Relaxed surfaces of La3Nb2N6 (I4/mmm)

Miller indices refer to the conventional cell with roughly a = 4.1 Å, c = 20.2 Å. A slab's termination, or an adsorbate's site, needn't be the most stable one. Unless it was free, the lattice is the bulk crystal's, which may come from another functional.

A (001) slab with O added as an adsorbate (La12N24Nb8O), relaxed in r2SCAN with the first 24 atoms held:
45
Lattice="8.1546 0 0 0 8.1546 0 0 0 23.6209" pbc="T T F"
N 4.066 0.276 6.586
N 8.143 0.276 6.586
N 4.066 3.82 6.586
N 8.143 3.82 6.586
La 2.027 2.048 6.851
La 6.104 2.048 6.851
La 2.027 6.125 7.082
La 6.104 6.125 7.082
Nb 4.066 0.06 8.461
Nb 8.143 0.06 8.461
Nb 4.066 4.036 8.461
Nb 8.143 4.036 8.461
N 4.066 6.125 8.609
N 8.143 6.125 8.609
N 2.027 4.099 8.809
N 6.104 4.099 8.809
N 2.027 8.152 8.809
N 6.104 8.152 8.809
N 4.066 2.048 8.995
N 8.143 2.048 8.995
La 2.027 2.048 10.511
La 6.104 2.048 10.511
La 2.027 6.125 10.605
La 6.104 6.125 10.605
N 2.027 0.001 12.05
N 0.027 6.126 12.009
N 4.027 6.126 12.008
N 6.104 4.038 12.07
N 2.027 4.087 12.228
N 0.039 2.046 12.347
N 4.015 2.046 12.348
Nb 4.105 4.149 12.592
Nb 8.103 4.149 12.592
Nb 0.019 8.137 12.606
Nb 4.034 8.137 12.606
N 6.104 8.133 12.571
La 2.026 2.109 14.064
La 2.027 6.094 14.203
La 6.104 2.32 14.374
N 0.332 7.905 14.421
N 3.722 7.904 14.421
N 0.06 4.112 14.46
N 3.994 4.114 14.46
La 6.104 6.994 14.932
O 6.104 0.729 15.849
